Relaxed structures: Fm-3m RbBr(100) on Pna21 BeSiN2(010)

1 cell of RbBr(100) on 1 of BeSiN2(010), with [01-1] along [001]; the film is strained by +2.5% and −3.6% in the plane and +0.3% along its normal. The learned potential PET-MAD placed the film on the substrate, for up to three pairs of terminations. DFT then relaxed up to 6 Å on each side of the interface, with the rest of the substrate held and the rest of the film rigid, and the same atoms of each slab alone.

The interface (12 Be, 6 Br, 24 N, 6 Rb and 12 Si atoms), relaxed in r2SCAN+rVV10:
60
Lattice="4.6722 0 0 0 4.9695 0 0 0 50.4" pbc="T T F"
N 0.585 2.895 7.57
N 2.971 4.52 7.636
Si 2.186 3.055 7.798
Be 4.576 4.339 7.792
Be 0.004 2.042 8.91
N 0.595 0.374 9.01
Si 2.341 0.424 8.982
N 2.92 2.042 8.959
N 2.925 4.585 10.427
N 0.569 2.905 10.462
Be 2.33 2.905 10.483
Si 0.003 4.543 10.453
N 0.564 0.425 11.855
Be 2.338 0.41 11.868
Si 0.003 2.063 11.869
N 2.926 2.091 11.886
N 0.59 2.878 13.287
Si 2.339 2.907 13.304
N 2.9 4.547 13.322
Be 0.002 4.559 13.305
Si 2.339 0.422 14.738
Be 0.002 2.075 14.737
N 2.9 2.062 14.72
N 0.59 0.394 14.755
N 0.564 2.907 16.191
Be 2.338 2.895 16.175
Si 0.003 4.548 16.173
N 2.926 4.576 16.156
N 0.564 0.422 17.59
Be 2.338 0.41 17.606
Si 0.003 2.063 17.608
N 2.926 2.091 17.625
N 0.589 2.878 19.034
Si 2.34 2.906 19.045
N 2.904 4.546 19.044
Be 0.003 4.557 19.043
Si 2.341 0.428 20.443
N 0.589 0.388 20.486
N 2.902 2.069 20.455
Be 4.667 2.068 20.479
Si 0.008 4.563 21.943
N 2.928 4.597 21.887
N 0.578 2.936 22.003
Be 2.34 2.936 22.014
Be 2.216 0.694 22.988
N 0.63 0.457 23.296
Si 4.569 1.986 23.286
N 2.925 2.076 23.351
Br 0.503 2.558 25.715
Rb 2.851 4.915 25.681
Rb 0.384 2.454 29.116
Br 2.72 4.941 29.111
Br 0.389 2.452 32.531
Rb 2.725 4.936 32.531
Rb 0.389 2.452 35.97
Br 2.725 4.936 35.97
Br 0.384 2.452 39.409
Rb 2.736 4.945 39.416
Rb 0.389 2.452 42.838
Br 2.723 4.936 42.837

The strained slab of Fm-3m RbBr(100) alone (6 Br and 6 Rb atoms), relaxed in r2SCAN+rVV10:
12
Lattice="4.6722 0 0 0 4.9695 0 0 0 30.24" pbc="T T F"
Br 0.391 2.446 6.535
Rb 2.729 4.929 6.53
Rb 0.394 2.443 9.962
Br 2.729 4.929 9.964
Br 0.393 2.442 13.403
Rb 2.729 4.927 13.403
Rb 0.393 2.442 16.842
Br 2.729 4.927 16.842
Br 0.388 2.442 20.281
Rb 2.741 4.936 20.288
Rb 0.393 2.443 23.71
Br 2.728 4.927 23.709

The interface (12 Be, 6 Br, 24 N, 6 Rb and 12 Si atoms), relaxed in r2SCAN+rVV10:
60
Lattice="4.6722 0 0 0 4.9695 0 0 0 50.4" pbc="T T F"
N 0.619 0.455 7.615
N 2.988 2.101 7.551
Si 2.255 0.672 7.804
Be 4.55 1.942 7.759
Be 2.351 2.931 8.905
N 2.936 4.565 8.947
N 0.571 2.904 8.996
Si 0.01 4.538 8.958
N 0.56 0.411 10.405
Si 0.004 2.058 10.43
N 2.931 2.089 10.443
Be 2.334 0.413 10.464
N 0.593 2.878 11.837
Si 2.339 2.907 11.851
N 2.9 4.547 11.869
Be 0.002 4.559 11.852
N 0.59 0.394 13.303
Si 2.339 0.422 13.285
Be 0.002 2.075 13.284
N 2.9 2.062 13.268
N 0.564 2.907 14.738
Be 2.338 2.895 14.722
Si 0.003 4.548 14.721
N 2.926 4.576 14.703
N 0.564 0.422 16.137
Be 2.338 0.41 16.153
Si 0.003 2.063 16.155
N 2.926 2.091 16.172
N 0.59 2.878 17.573
Si 2.339 2.907 17.59
N 2.9 4.547 17.608
Be 0.002 4.559 17.591
N 0.591 0.395 19.028
Si 2.34 0.422 19.025
N 2.898 2.064 19.014
Be 4.671 2.072 19.023
Si 0 4.541 20.429
N 2.926 4.574 20.435
N 0.554 2.894 20.473
Be 2.33 2.9 20.463
N 0.57 0.42 21.862
Si 0.006 2.054 21.925
Be 2.348 0.425 21.976
N 2.928 2.075 21.975
Be 4.508 4.398 22.995
Si 2.289 3.08 23.241
N 0.609 2.946 23.266
N 2.97 4.581 23.332
Br 2.781 2.338 25.703
Rb 0.474 4.912 25.741
Rb 2.707 2.432 29.129
Br 0.37 4.915 29.144
Br 2.703 2.429 32.554
Rb 0.367 4.913 32.554
Rb 2.703 2.429 35.992
Br 0.367 4.913 35.992
Br 2.698 2.429 39.431
Rb 0.378 4.922 39.438
Rb 2.703 2.429 42.86
Br 0.366 4.913 42.86
